Relaxed crystal structures

Cu2CdSnPo4 (I-42m), relaxed in r2SCAN+rVV10:
{"group": "I-42m", "cell": {"a": 6.438, "c": 12.649}, "sites": [["Cu", "4d", 0, 0.5, 0.25], ["Cd", "2a", 0, 0, 0], ["Sn", "2b", 0, 0, 0.5], ["Po", "8i", 0.2492, 0.2492, 0.3569]]}

PbCu2HgTe4 (I-42m), relaxed in r2SCAN+rVV10:
{"group": "I-42m", "cell": {"a": 6.249, "c": 12.527}, "sites": [["Cu", "4d", 0, 0.5, 0.25], ["Hg", "2a", 0, 0, 0], ["Pb", "2b", 0, 0, 0.5], ["Te", "8i", 0.257, 0.257, 0.3538]]}

Cu2HgSnTe4 (Cmcm), relaxed in r2SCAN+rVV10:
{"group": "Cmcm", "cell": {"a": 10.327, "b": 10.943, "c": 8.874}, "sites": [["Cu", "8e", 0.1762, 0, 0], ["Hg", "4c", 0, 0.3267, 0.25], ["Sn", "4c", 0, 0.672, 0.25], ["Te", "8f", 0, 0.1709, 0.9973], ["Te", "8g", 0.294, 0.0031, 0.25]]}

Cu2HgSnTe4 (P21/m), no spin, relaxed in r2SCAN+rVV10:
{"group": "P2_1/m", "cell": {"a": 7.5, "b": 8.822, "c": 7.116, "beta": 92.19}, "sites": [["Cu", "4f", 0.2247, 0.004, 0.1173], ["Hg", "2e", 0.7345, 0.25, 0.4033], ["Sn", "2e", 0.2873, 0.25, 0.6215], ["Te", "4f", 0.8894, 0.9984, 0.2286], ["Te", "2e", 0.3596, 0.25, 0.2366], ["Te", "2e", 0.6398, 0.25, 0.7806]]}

Cu2HgSnTe4 (Pmn21), relaxed in r2SCAN+rVV10:
{"group": "Pmn2_1", "cell": {"a": 8.77, "b": 7.525, "c": 7.2}, "sites": [["Cu", "4b", 0.2505, 0.3353, 0], ["Hg", "2a", 0, 0.8448, 0.0023], ["Sn", "2a", 0, 0.1655, 0.4984], ["Te", "4b", 0.2489, 0.3517, 0.3561], ["Te", "2a", 0, 0.8084, 0.3933], ["Te", "2a", 0, 0.2014, 0.8864]]}

Cu2HgSnTe4 (Pnma), relaxed in r2SCAN+rVV10:
{"group": "Pnma", "cell": {"a": 15.122, "b": 8.839, "c": 7.22}, "sites": [["Cu", "8d", 0.9021, 0.5011, 0.8815], ["Hg", "4c", 0.669, 0.25, 0.8715], ["Sn", "4c", 0.8378, 0.25, 0.3682], ["Te", "8d", 0.9288, 0.4997, 0.2315], ["Te", "4c", 0.6597, 0.25, 0.2628], ["Te", "4c", 0.8469, 0.25, 0.7576]]}

Cu2HgSnTe4 (Pnma), relaxed in PBEsol:
{"group": "Pnma", "cell": {"a": 14.744, "b": 8.831, "c": 7.163}, "sites": [["Cu", "8d", 0.9149, 0.5003, 0.9187], ["Hg", "4c", 0.6732, 0.25, 0.9069], ["Sn", "4c", 0.8346, 0.25, 0.3988], ["Te", "8d", 0.9308, 0.5017, 0.271], ["Te", "4c", 0.6498, 0.25, 0.2987], ["Te", "4c", 0.8545, 0.25, 0.7948]]}

Cu2HgSnTe4 (Pna21), relaxed in r2SCAN+rVV10:
{"group": "Pna2_1", "cell": {"a": 15.224, "b": 7.17, "c": 8.752}, "sites": [["Cu", "4a", 0.9006, 0.8631, 0.5], ["Hg", "4a", 0.8872, 0.8677, 0.9941], ["Cu", "4a", 0.6585, 0.8486, 0.2502], ["Sn", "4a", 0.8437, 0.3521, 0.2476], ["Te", "4a", 0.9202, 0.2169, 0.515], ["Te", "4a", 0.935, 0.2506, 0.9814], ["Te", "4a", 0.673, 0.2046, 0.2262], ["Te", "4a", 0.8185, 0.7395, 0.2699]]}

Cu2HgSnTe4 (Pc), no spin, relaxed in r2SCAN+rVV10:
{"group": "Pn", "cell": {"a": 8.71, "b": 7.563, "c": 7.208, "beta": 90.05}, "sites": [["Cu", "2a", 0.25, 0.3265, 0], ["Hg", "2a", 0.7483, 0.328, 0.0023], ["Cu", "2a", -0.0007, 0.8352, -0.0043], ["Sn", "2a", -0.0024, 0.1671, 0.4971], ["Te", "2a", 0.2649, 0.3219, 0.3547], ["Te", "2a", 0.7312, 0.3518, 0.3933], ["Te", "2a", 0.981, 0.8257, 0.3515], ["Te", "2a", 0.0174, 0.1548, 0.8852]]}

Cu2HgSnTe4 (Pnma), no spin, relaxed in r2SCAN+rVV10:
{"group": "Pnma", "cell": {"a": 15.108, "b": 8.766, "c": 7.193}, "sites": [["Cu", "8d", 0.1571, 0.5044, 0.3409], ["Hg", "4c", 0.3926, 0.75, 0.3664], ["Sn", "4c", 0.403, 0.25, 0.3487], ["Te", "8d", 0.3124, 0.0034, 0.1943], ["Te", "4c", 0.0827, 0.25, 0.255], ["Te", "4c", 0.0826, 0.75, 0.2369]]}

Cu2HgSiTe4 (Pnma), relaxed in r2SCAN+rVV10:
{"group": "Pnma", "cell": {"a": 14.688, "b": 8.588, "c": 7.018}, "sites": [["Cu", "8d", 0.156, 0.5028, 0.345], ["Hg", "4c", 0.3929, 0.75, 0.37], ["Si", "4c", 0.4045, 0.25, 0.3466], ["Te", "8d", 0.3177, 0.0203, 0.2067], ["Te", "4c", 0.0703, 0.25, 0.2667], ["Te", "4c", 0.0894, 0.75, 0.2091]]}

Cu2HgGeTe4 (P21/m), relaxed in r2SCAN+rVV10:
{"group": "P2_1/m", "cell": {"a": 7.381, "b": 8.7, "c": 6.982, "beta": 91.29}, "sites": [["Cu", "4f", 0.2248, 0.0034, 0.1223], ["Hg", "2e", 0.7346, 0.25, 0.4019], ["Ge", "2e", 0.2926, 0.25, 0.6302], ["Te", "4f", 0.882, 0.9871, 0.2303], ["Te", "2e", 0.3496, 0.25, 0.2578], ["Te", "2e", 0.6257, 0.25, 0.7852]]}
